Relaxed structures: Pm-3m PbTiO3(100) on P63/mmc MoSe2(0001)

3 cells of PbTiO3(100) on 5 of MoSe2(0001), with [011] along [1-100]; the film is strained by +3.2% and −0.7% in the plane and −0.2% along its normal. The learned potential PET-MAD placed the film on the substrate, for up to three pairs of terminations. DFT then relaxed up to 6 Å on each side of the interface, with the rest of the substrate held and the rest of the film rigid, and the same atoms of each slab alone.

The interface (20 Mo, 45 O, 15 Pb, 40 Se and 15 Ti atoms), relaxed in r2SCAN+rVV10:
135
Lattice="0 5.733 0 -8.2749 -2.8665 0 0 0 57.6" pbc="T T F"
Se -6.615 -1.911 7.089
Se -8.27 0.955 7.089
Se -4.96 0.955 7.089
Se -1.65 0.955 7.089
Se -3.305 3.822 7.089
Mo -8.272 -0.956 8.744
Mo -4.962 -0.956 8.744
Mo -6.617 1.91 8.744
Mo -3.307 1.91 8.744
Mo -1.652 4.777 8.744
Se -6.617 -1.912 10.393
Se -8.273 0.954 10.393
Se -4.963 0.954 10.393
Se -1.653 0.954 10.393
Se -3.308 3.821 10.393
Se -4.965 -0.956 13.678
Se -6.62 1.911 13.678
Se -3.31 1.911 13.678
Se 0 1.911 13.678
Se -1.655 4.777 13.678
Mo -6.62 -1.911 15.337
Mo -4.965 0.956 15.337
Mo -1.655 0.956 15.337
Mo -3.31 3.822 15.337
Mo 0 3.822 15.337
Se -4.965 -0.956 16.996
Se -6.62 1.911 16.996
Se -3.31 1.911 16.996
Se 0 1.911 16.996
Se -1.655 4.777 16.996
Se -6.62 -1.911 20.241
Se -4.965 0.956 20.241
Se -1.655 0.956 20.241
Se -3.31 3.822 20.241
Se 0 3.822 20.241
Mo -4.965 -0.956 21.9
Mo -6.62 1.911 21.9
Mo -3.31 1.911 21.9
Mo 0 1.911 21.9
Mo -1.655 4.777 21.9
Se -6.62 -1.911 23.559
Se -4.965 0.956 23.559
Se -1.655 0.956 23.559
Se -3.31 3.822 23.559
Se 0 3.822 23.559
Se -8.272 -0.992 26.803
Se -4.948 -0.994 26.781
Se -6.615 1.873 26.779
Se -3.293 1.876 26.805
Se -1.645 4.754 26.813
Mo -6.598 -1.952 28.437
Mo -4.968 0.915 28.438
Mo -8.255 0.923 28.453
Mo -1.644 0.925 28.479
Mo -3.308 3.79 28.456
Se -8.23 -0.987 30.103
Se -4.954 -0.987 30.103
Se -6.61 1.879 30.104
Se -3.335 1.878 30.105
Se -1.642 4.732 30.112
O -5.741 0.381 32.932
O -2.978 0.395 32.949
O -0.21 0.396 32.944
O -5.726 3.246 32.933
O -2.973 3.28 32.979
O -0.218 3.283 32.975
Ti -7.136 -0.793 33.06
Ti -4.332 2.072 33.057
Ti -1.591 4.945 33.052
Pb -4.354 -0.725 34.728
Pb -7.106 2.144 34.743
Pb -1.597 2.172 34.817
O -7.111 -1.05 34.882
O -4.358 1.814 34.883
O -1.593 4.695 34.893
O -2.959 3.261 36.849
Ti -7.103 -0.78 36.879
O -5.72 0.403 36.861
O -2.99 0.404 36.863
O -0.201 0.403 36.861
Ti -4.358 2.085 36.877
O -5.748 3.267 36.861
O -0.232 3.26 36.852
Ti -1.594 4.963 36.874
O -7.114 -1.056 38.797
Pb -4.346 -0.653 38.818
O -4.356 1.81 38.797
Pb -7.104 2.213 38.818
Pb -1.588 2.213 38.818
O -1.597 4.677 38.797
Ti -7.11 -0.789 40.775
O -5.719 0.411 40.756
O -2.995 0.406 40.756
O -0.202 0.411 40.756
Ti -4.352 2.077 40.775
O -5.753 3.273 40.756
O -2.961 3.277 40.756
O -0.236 3.273 40.756
Ti -1.593 4.944 40.775
O -7.114 -1.056 42.72
Pb -4.346 -0.653 42.741
O -4.356 1.81 42.72
Pb -7.104 2.213 42.741
Pb -1.588 2.213 42.741
O -1.597 4.677 42.72
Ti -7.11 -0.789 44.698
O -5.719 0.411 44.679
O -2.995 0.406 44.678
O -0.202 0.411 44.679
Ti -4.352 2.077 44.698
O -5.753 3.273 44.678
O -2.961 3.277 44.679
O -0.236 3.273 44.678
Ti -1.593 4.944 44.698
O -7.118 -1.074 46.632
Pb -4.342 -0.606 46.608
O -4.359 1.793 46.632
Pb -7.101 2.26 46.608
Pb -1.584 2.26 46.608
O -1.601 4.659 46.632
O -5.684 0.382 48.628
O -3.029 0.382 48.629
O -0.168 0.382 48.628
O -5.787 3.248 48.629
O -2.926 3.248 48.628
O -0.27 3.248 48.629
Ti -7.106 -0.783 48.655
Ti -4.347 2.083 48.655
Ti -1.589 4.95 48.655
O -7.122 -1.066 50.506
Pb -4.333 -0.454 50.474
O -4.364 1.8 50.506
Pb -7.091 2.413 50.474
Pb -1.574 2.413 50.474
O -1.606 4.667 50.506

The strained slab of Pm-3m PbTiO3(100) alone (45 O, 15 Pb and 15 Ti atoms), relaxed in r2SCAN+rVV10:
75
Lattice="0 5.733 0 -8.2749 -2.8665 0 0 0 30.72" pbc="T T F"
O -5.73 0.36 6.58
O -2.972 0.361 6.579
O -0.208 0.37 6.575
O -5.729 3.229 6.589
O -2.971 3.231 6.587
O -0.217 3.237 6.579
Ti -7.119 -0.82 6.711
Ti -4.347 2.042 6.712
Ti -1.583 4.914 6.711
Pb -4.35 -0.748 8.362
Pb -7.101 2.13 8.397
Pb -1.595 2.133 8.406
O -7.115 -1.059 8.528
O -4.35 1.801 8.528
O -1.588 4.676 8.527
Ti -7.105 -0.792 10.526
O -5.718 0.386 10.502
O -2.986 0.385 10.505
O -0.2 0.383 10.501
Ti -4.349 2.071 10.525
O -5.746 3.247 10.499
O -2.957 3.248 10.496
O -0.23 3.247 10.501
Ti -1.592 4.942 10.526
O -7.112 -1.075 12.442
O -4.353 1.792 12.442
O -1.595 4.658 12.442
Pb -4.343 -0.671 12.463
Pb -7.102 2.195 12.463
Pb -1.585 2.195 12.463
Ti -7.107 -0.807 14.419
O -5.716 0.393 14.401
O -2.992 0.388 14.4
O -0.2 0.393 14.401
Ti -4.349 2.059 14.419
O -5.75 3.255 14.4
O -2.958 3.259 14.401
O -0.234 3.255 14.4
Ti -1.591 4.926 14.419
O -7.112 -1.075 16.365
Pb -4.343 -0.671 16.386
O -4.353 1.792 16.365
Pb -7.102 2.195 16.386
Pb -1.585 2.195 16.386
O -1.595 4.658 16.365
Ti -7.107 -0.807 18.342
O -5.716 0.393 18.324
O -2.992 0.388 18.323
O -0.2 0.393 18.324
Ti -4.349 2.059 18.342
O -5.75 3.255 18.323
O -2.958 3.259 18.324
O -0.234 3.255 18.323
Ti -1.591 4.926 18.342
O -7.115 -1.092 20.276
Pb -4.34 -0.625 20.252
O -4.357 1.774 20.276
Pb -7.098 2.242 20.252
Pb -1.581 2.242 20.252
O -1.599 4.641 20.276
Ti -7.103 -0.801 22.299
O -5.682 0.364 22.272
O -3.026 0.364 22.273
O -0.165 0.364 22.272
Ti -4.345 2.065 22.299
O -5.784 3.23 22.273
O -2.923 3.23 22.272
O -0.268 3.23 22.273
Ti -1.586 4.931 22.299
Pb -4.33 -0.472 24.118
Pb -7.088 2.394 24.118
Pb -1.572 2.394 24.118
O -7.12 -1.085 24.15
O -4.362 1.782 24.15
O -1.603 4.649 24.15

The interface (20 Mo, 45 O, 15 Pb, 40 Se and 15 Ti atoms), relaxed in r2SCAN+rVV10:
135
Lattice="0 5.733 0 -8.2749 -2.8665 0 0 0 57.6" pbc="T T F"
Se -6.615 -1.911 6.904
Se -8.27 0.955 6.904
Se -4.96 0.955 6.904
Se -1.65 0.955 6.904
Se -3.305 3.822 6.904
Mo -8.272 -0.956 8.559
Mo -4.962 -0.956 8.559
Mo -6.617 1.91 8.559
Mo -3.307 1.91 8.559
Mo -1.652 4.777 8.559
Se -6.617 -1.912 10.208
Se -8.273 0.954 10.208
Se -4.963 0.954 10.208
Se -1.653 0.954 10.208
Se -3.308 3.821 10.208
Se -4.965 -0.956 13.493
Se -6.62 1.911 13.493
Se -3.31 1.911 13.493
Se 0 1.911 13.493
Se -1.655 4.777 13.493
Mo -6.62 -1.911 15.152
Mo -4.965 0.956 15.152
Mo -1.655 0.956 15.152
Mo -3.31 3.822 15.152
Mo 0 3.822 15.152
Se -4.965 -0.956 16.811
Se -6.62 1.911 16.811
Se -3.31 1.911 16.811
Se 0 1.911 16.811
Se -1.655 4.777 16.811
Se -6.62 -1.911 20.056
Se -4.965 0.956 20.056
Se -1.655 0.956 20.056
Se -3.31 3.822 20.056
Se 0 3.822 20.056
Mo -4.965 -0.956 21.715
Mo -6.62 1.911 21.715
Mo -3.31 1.911 21.715
Mo 0 1.911 21.715
Mo -1.655 4.777 21.715
Se -6.62 -1.911 23.374
Se -4.965 0.956 23.374
Se -1.655 0.956 23.374
Se -3.31 3.822 23.374
Se 0 3.822 23.374
Se -8.253 -0.97 26.645
Se -4.938 -0.969 26.649
Se -6.593 1.898 26.645
Se -1.636 4.765 26.646
Se -3.289 1.897 26.651
Mo -6.593 -1.924 28.301
Mo -8.253 0.946 28.297
Mo -4.943 0.94 28.308
Mo -1.634 0.941 28.305
Mo -3.286 3.807 28.308
Se -8.248 -0.961 29.947
Se -4.941 -0.975 29.968
Se -6.605 1.901 29.956
Se -3.288 1.891 29.968
Se -1.626 4.763 29.964
O -2.966 0.264 33.13
O -5.7 3.12 33.131
O -0.207 3.108 33.132
Pb -0.207 0.834 33.181
Pb -5.709 0.85 33.169
Pb -2.966 3.729 33.159
O -7.144 -1.163 35.009
O -4.29 -1.156 35.011
Ti -2.961 0.538 34.994
O -7.049 1.706 35.001
O -4.386 1.708 35.018
O -1.532 1.705 35.015
Ti -5.714 3.402 34.989
Ti -0.202 3.4 34.984
O -1.629 4.574 35.004
O -2.959 0.246 37.004
Pb -5.718 0.704 37.028
Pb -0.196 0.705 37.029
O -5.72 3.114 37.004
O -0.201 3.115 37.003
Pb -2.954 3.57 37.028
O -7.117 -1.142 38.935
O -4.324 -1.137 38.936
O -7.082 1.729 38.936
O -4.358 1.725 38.935
O -1.566 1.729 38.936
O -1.6 4.591 38.935
Ti -2.957 0.529 38.954
Ti -5.715 3.396 38.954
Ti -0.199 3.396 38.954
O -2.961 0.262 40.9
Pb -5.71 0.665 40.921
Pb -0.193 0.665 40.921
O -5.719 3.129 40.9
O -0.203 3.129 40.9
Pb -2.951 3.532 40.921
O -7.117 -1.142 42.858
O -4.324 -1.137 42.859
Ti -2.957 0.529 42.877
O -7.082 1.729 42.859
O -4.358 1.725 42.858
O -1.566 1.729 42.859
Ti -5.715 3.396 42.877
Ti -0.199 3.396 42.877
O -1.6 4.591 42.858
O -2.961 0.262 44.822
Pb -5.71 0.665 44.843
Pb -0.193 0.665 44.843
O -5.719 3.129 44.822
O -0.203 3.129 44.822
Pb -2.951 3.532 44.843
Ti -2.957 0.541 46.747
Ti -5.716 3.407 46.747
Ti -0.199 3.407 46.747
O -7.112 -1.148 46.76
O -4.323 -1.145 46.762
O -7.081 1.721 46.762
O -4.354 1.719 46.76
O -1.565 1.721 46.762
O -1.595 4.585 46.76
O -2.957 0.281 48.736
O -5.715 3.147 48.736
O -0.199 3.147 48.736
Pb -5.713 0.623 48.879
Pb -0.197 0.623 48.879
Pb -2.955 3.489 48.879
Ti -2.958 0.533 50.557
Ti -5.716 3.399 50.557
Ti -0.2 3.399 50.557
O -7.095 -1.149 50.693
O -4.336 -1.146 50.694
O -7.094 1.72 50.694
O -4.337 1.718 50.693
O -1.578 1.72 50.694
O -1.578 4.584 50.693

The strained slab of Pm-3m PbTiO3(100) alone (45 O, 15 Pb and 15 Ti atoms), relaxed in r2SCAN+rVV10:
75
Lattice="0 5.733 0 -8.2749 -2.8665 0 0 0 30.72" pbc="T T F"
O -2.965 0.25 6.579
Pb -5.712 0.861 6.604
Pb -0.201 0.862 6.605
O -5.712 3.117 6.579
O -0.205 3.116 6.579
Pb -2.96 3.727 6.604
Ti -2.959 0.526 8.433
Ti -5.717 3.394 8.433
Ti -0.2 3.395 8.431
O -7.15 -1.173 8.452
O -4.287 -1.174 8.455
O -7.047 1.696 8.451
O -4.393 1.691 8.456
O -1.53 1.693 8.452
O -1.634 4.56 8.453
O -2.961 0.241 10.452
Pb -5.713 0.698 10.472
Pb -0.197 0.699 10.472
O -5.721 3.107 10.451
O -0.203 3.108 10.45
Pb -2.955 3.564 10.472
O -7.117 -1.148 12.381
O -4.325 -1.143 12.381
Ti -2.958 0.523 12.4
O -7.083 1.724 12.381
O -4.359 1.719 12.381
O -1.567 1.724 12.381
Ti -5.716 3.39 12.4
Ti -0.2 3.39 12.4
O -1.601 4.585 12.381
O -2.962 0.256 14.345
O -5.72 3.123 14.345
O -0.204 3.123 14.345
Pb -5.71 0.66 14.366
Pb -0.194 0.66 14.366
Pb -2.952 3.526 14.366
O -7.117 -1.148 16.303
O -4.325 -1.143 16.304
Ti -2.958 0.523 16.323
O -7.083 1.724 16.304
O -4.359 1.719 16.303
O -1.567 1.724 16.304
Ti -5.716 3.39 16.323
Ti -0.2 3.39 16.323
O -1.601 4.585 16.303
O -2.962 0.256 18.268
Pb -5.71 0.66 18.289
Pb -0.194 0.66 18.289
O -5.72 3.123 18.268
O -0.204 3.123 18.268
Pb -2.952 3.526 18.289
O -7.113 -1.153 20.205
O -4.324 -1.151 20.207
Ti -2.958 0.535 20.192
O -7.082 1.716 20.207
O -4.354 1.713 20.205
O -1.565 1.716 20.207
Ti -5.716 3.401 20.192
Ti -0.2 3.401 20.192
O -1.596 4.58 20.205
O -2.958 0.275 22.181
O -5.716 3.141 22.181
O -0.2 3.141 22.181
Pb -5.714 0.617 22.325
Pb -0.197 0.617 22.325
Pb -2.956 3.483 22.325
Ti -2.959 0.527 24.003
Ti -5.717 3.394 24.003
Ti -0.2 3.394 24.003
O -7.096 -1.155 24.138
O -4.337 -1.152 24.139
O -7.095 1.714 24.139
O -4.337 1.712 24.138
O -1.579 1.714 24.139
O -1.579 4.579 24.138
